Relaxed surfaces of Co2SiP (P21/c)

Miller indices refer to the conventional cell with roughly a = 6.5 Å, b = 5.6 Å, c = 5.0 Å, beta = 90.1°. A slab's termination, or an adsorbate's site, needn't be the most stable one. Unless it was free, the lattice is the bulk crystal's, which may come from another functional.

A (210) slab (32 Co, 16 P and 16 Si atoms), relaxed in RPBE:
64
Lattice="5.0682 0 0 0.0124 13.1068 0 0 0 24.5237" pbc="T T F"
P 3.46 10.616 7.113
P 4.19 7.354 7.212
Si 4.132 0.67 7.287
Si 3.438 3.982 7.369
Co 0.02 5.432 7.852
Co 2.527 8.659 7.917
Co 2.519 2.047 8.108
Co 2.604 5.993 8.058
Co 4.989 9.241 8.093
Co 5.063 11.845 8.101
Co 5.014 2.598 8.296
Co 2.591 12.389 8.35
P 0.946 0.676 8.825
P 1.602 10.454 8.806
Si 1.549 4.1 8.914
Si 0.935 7.311 8.919
Si 4.089 5.687 9.857
Si 3.521 8.935 9.92
P 3.5 2.515 9.965
P 4.116 12.324 10.015
Co 0.021 10.448 10.6
Co 2.508 0.63 10.651
Co 0.025 3.779 10.834
Co 2.527 7.042 10.821
Co 2.537 10.953 10.821
Co 5.047 1.087 10.884
Co 2.556 4.251 11.089
Co 5.068 7.537 11.081
P 0.949 5.657 11.706
P 1.581 2.341 11.784
Si 1.582 9.06 11.755
Si 0.976 12.28 11.853
P 3.487 7.487 12.74
Si 4.104 10.655 12.67
Si 3.487 0.768 12.768
P 4.12 4.17 12.817
Co 5.068 2.291 13.442
Co 2.512 5.577 13.435
Co 0.021 8.741 13.64
Co 2.541 2.785 13.702
Co 5.044 6.049 13.69
Co 2.544 11.982 13.702
Co 2.561 9.198 13.873
Co 5.06 12.487 13.924
P 0.964 10.611 14.509
Si 1.547 0.892 14.603
P 1.568 7.312 14.559
Si 0.979 4.141 14.667
Si 4.133 2.517 15.605
Si 3.52 5.728 15.61
P 4.122 9.152 15.699
P 3.479 12.48 15.718
Co 0.054 7.23 16.228
Co 2.49 10.545 16.173
Co 0.079 0.586 16.431
Co 2.549 7.78 16.416
Co 0.018 11.089 16.423
Co 2.464 3.834 16.465
Co 2.541 1.169 16.607
Co 5.049 4.396 16.672
Si 1.63 5.846 17.155
Si 0.936 9.157 17.237
P 0.878 2.473 17.312
P 1.62 12.318 17.411

A (210) slab with H2O added as an adsorbate (64 Co, 2 H, 1 O, 32 P and 32 Si atoms), relaxed in RPBE with the first 64 atoms held:
131
Lattice="10.1364 0 0 0.0124 13.1068 0 0 0 24.5237" pbc="T T F"
P 3.46 10.616 5.863
P 8.528 10.616 5.863
Si 4.132 0.67 6.037
Si 9.201 0.67 6.037
P 4.19 7.354 5.962
P 9.259 7.354 5.962
Si 3.438 3.982 6.119
Si 8.507 3.982 6.119
Co 0.02 5.432 6.602
Co 5.088 5.432 6.602
Co 2.527 8.659 6.667
Co 7.595 8.659 6.667
Co 2.604 5.993 6.808
Co 7.672 5.993 6.808
Co 4.989 9.241 6.843
Co 10.058 9.241 6.843
Co 2.519 2.047 6.858
Co 7.587 2.047 6.858
Co 5.063 11.845 6.851
Co 10.131 11.845 6.851
Co 5.014 2.598 7.046
Co 10.083 2.598 7.046
Co 2.591 12.389 7.1
Co 7.659 12.389 7.1
P 0.946 0.676 7.575
P 6.014 0.676 7.575
P 1.602 10.454 7.556
P 6.67 10.454 7.556
Si 1.549 4.1 7.664
Si 6.617 4.1 7.664
Si 0.935 7.311 7.669
Si 6.003 7.311 7.669
Si 4.089 5.687 8.607
Si 9.157 5.687 8.607
P 3.5 2.515 8.715
P 8.568 2.515 8.715
Si 3.521 8.935 8.67
Si 8.589 8.935 8.67
P 4.116 12.324 8.765
P 9.185 12.324 8.765
Co 2.508 0.63 9.401
Co 7.576 0.63 9.401
Co 0.021 10.448 9.35
Co 5.089 10.448 9.35
Co 5.047 1.087 9.634
Co 10.115 1.087 9.634
Co 0.025 3.779 9.584
Co 5.093 3.779 9.584
Co 2.527 7.042 9.571
Co 7.595 7.042 9.571
Co 2.537 10.953 9.571
Co 7.605 10.953 9.571
Co 2.556 4.251 9.839
Co 7.624 4.251 9.839
Co 5.068 7.537 9.831
Co 10.136 7.537 9.831
P 1.581 2.341 10.534
P 6.649 2.341 10.534
P 0.949 5.657 10.456
P 6.017 5.657 10.456
Si 1.582 9.06 10.505
Si 6.65 9.06 10.505
Si 0.976 12.28 10.603
Si 6.045 12.28 10.603
Si 4.103 10.656 11.42
Si 9.172 10.651 11.421
Si 3.487 0.771 11.518
Si 8.553 0.771 11.517
P 3.488 7.487 11.489
P 8.555 7.487 11.493
P 4.12 4.172 11.565
P 9.186 4.17 11.568
Co 5.067 2.294 12.191
Co 10.136 2.292 12.194
Co 2.512 5.577 12.179
Co 7.581 5.579 12.189
Co 5.044 6.05 12.44
Co 10.111 6.046 12.443
Co 0.021 8.737 12.409
Co 5.089 8.742 12.387
Co 7.609 11.983 12.449
Co 2.542 2.787 12.453
Co 7.608 2.786 12.455
Co 2.544 11.987 12.454
Co 2.563 9.196 12.622
Co 7.626 9.2 12.623
Co 5.057 12.489 12.674
Co 10.127 12.496 12.668
P 0.967 10.619 13.238
P 1.569 7.306 13.303
P 6.636 7.315 13.311
P 6.029 10.614 13.257
Si 1.548 0.899 13.36
Si 6.609 0.895 13.352
Si 0.981 4.141 13.417
Si 6.045 4.142 13.417
Si 4.129 2.515 14.357
Si 9.202 2.527 14.357
Si 3.513 5.722 14.356
Si 8.586 5.737 14.366
P 4.129 9.16 14.449
P 9.168 9.151 14.46
P 3.48 12.486 14.468
P 8.537 12.492 14.455
Co 2.491 10.555 14.915
Co 7.557 10.554 14.923
Co 0.059 7.244 14.977
Co 5.114 7.233 14.971
Co 0.01 11.09 15.141
Co 0.073 0.59 15.177
Co 5.145 0.589 15.185
Co 2.461 3.832 15.217
Co 7.53 3.84 15.217
Co 2.561 7.779 15.158
Co 7.605 7.786 15.177
Co 5.087 11.095 15.175
Co 2.536 1.161 15.376
Co 7.609 1.176 15.352
Co 5.044 4.397 15.42
Co 10.117 4.403 15.419
Si 6.688 5.849 15.907
Si 1.634 5.853 15.914
Si 0.961 9.165 15.922
Si 5.996 9.166 16.006
P 0.873 2.477 16.071
P 5.944 2.477 16.065
P 1.598 12.304 16.171
P 6.689 12.323 16.168
O 0.837 9.442 17.967
H 1.009 10.412 18.037
H 1.588 8.996 18.407

A (210) slab with NH3 added as an adsorbate (64 Co, 3 H, 1 N, 32 P and 32 Si atoms), relaxed in RPBE with the first 64 atoms held:
132
Lattice="10.1364 0 0 0.0124 13.1068 0 0 0 24.5237" pbc="T T F"
P 3.46 10.616 5.863
P 8.528 10.616 5.863
Si 4.132 0.67 6.037
Si 9.201 0.67 6.037
P 4.19 7.354 5.962
P 9.259 7.354 5.962
Si 3.438 3.982 6.119
Si 8.507 3.982 6.119
Co 0.02 5.432 6.602
Co 5.088 5.432 6.602
Co 2.527 8.659 6.667
Co 7.595 8.659 6.667
Co 2.604 5.993 6.808
Co 7.672 5.993 6.808
Co 4.989 9.241 6.843
Co 10.058 9.241 6.843
Co 2.519 2.047 6.858
Co 7.587 2.047 6.858
Co 5.063 11.845 6.851
Co 10.131 11.845 6.851
Co 5.014 2.598 7.046
Co 10.083 2.598 7.046
Co 2.591 12.389 7.1
Co 7.659 12.389 7.1
P 0.946 0.676 7.575
P 6.014 0.676 7.575
P 1.602 10.454 7.556
P 6.67 10.454 7.556
Si 1.549 4.1 7.664
Si 6.617 4.1 7.664
Si 0.935 7.311 7.669
Si 6.003 7.311 7.669
Si 4.089 5.687 8.607
Si 9.157 5.687 8.607
P 3.5 2.515 8.715
P 8.568 2.515 8.715
Si 3.521 8.935 8.67
Si 8.589 8.935 8.67
P 4.116 12.324 8.765
P 9.185 12.324 8.765
Co 2.508 0.63 9.401
Co 7.576 0.63 9.401
Co 0.021 10.448 9.35
Co 5.089 10.448 9.35
Co 5.047 1.087 9.634
Co 10.115 1.087 9.634
Co 0.025 3.779 9.584
Co 5.093 3.779 9.584
Co 2.527 7.042 9.571
Co 7.595 7.042 9.571
Co 2.537 10.953 9.571
Co 7.605 10.953 9.571
Co 2.556 4.251 9.839
Co 7.624 4.251 9.839
Co 5.068 7.537 9.831
Co 10.136 7.537 9.831
P 1.581 2.341 10.534
P 6.649 2.341 10.534
P 0.949 5.657 10.456
P 6.017 5.657 10.456
Si 1.582 9.06 10.505
Si 6.65 9.06 10.505
Si 0.976 12.28 10.603
Si 6.045 12.28 10.603
Si 4.104 10.65 11.422
Si 9.173 10.655 11.422
Si 3.484 0.771 11.516
Si 8.557 0.771 11.517
P 3.488 7.488 11.493
P 8.557 7.488 11.489
P 4.118 4.17 11.567
P 9.189 4.173 11.565
Co 5.068 2.292 12.195
Co 10.136 2.295 12.19
Co 2.512 5.579 12.183
Co 7.581 5.577 12.176
Co 5.043 6.043 12.44
Co 10.112 6.049 12.439
Co 0.021 8.742 12.391
Co 5.089 8.737 12.415
Co 2.541 11.983 12.448
Co 2.54 2.786 12.455
Co 7.611 2.786 12.451
Co 7.614 11.986 12.456
Co 2.558 9.2 12.625
Co 7.633 9.199 12.624
Co 5.059 12.494 12.668
Co 10.126 12.489 12.676
P 6.039 10.619 13.241
P 1.568 7.315 13.309
P 6.642 7.305 13.298
P 0.962 10.614 13.262
Si 1.539 0.897 13.353
Si 6.618 0.898 13.356
Si 0.979 4.144 13.417
Si 6.053 4.142 13.415
Si 4.131 2.533 14.357
Si 9.198 2.518 14.357
Si 3.509 5.736 14.358
Si 8.578 5.727 14.356
P 4.108 9.152 14.471
P 9.197 9.164 14.457
P 3.466 12.496 14.452
P 8.549 12.484 14.47
Co 5.125 7.235 14.95
Co 2.494 10.556 14.932
Co 7.554 10.555 14.943
Co 0.046 7.235 14.963
Co 5.075 11.1 15.129
Co 0.076 0.592 15.188
Co 5.14 0.597 15.169
Co 2.46 3.843 15.22
Co 7.53 3.837 15.216
Co 2.538 7.788 15.178
Co 7.627 7.784 15.155
Co 0.022 11.095 15.181
Co 2.539 1.179 15.352
Co 7.603 1.165 15.372
Co 5.048 4.41 15.411
Co 10.112 4.403 15.417
Si 1.62 5.855 15.914
Si 6.698 5.864 15.917
Si 6.022 9.155 15.941
Si 0.932 9.164 16.015
P 0.873 2.481 16.067
P 5.94 2.487 16.07
P 1.624 12.327 16.172
P 6.663 12.313 16.154
N 5.54 9.239 17.877
H 4.517 9.228 17.966
H 5.889 10.116 18.283
H 5.922 8.445 18.402
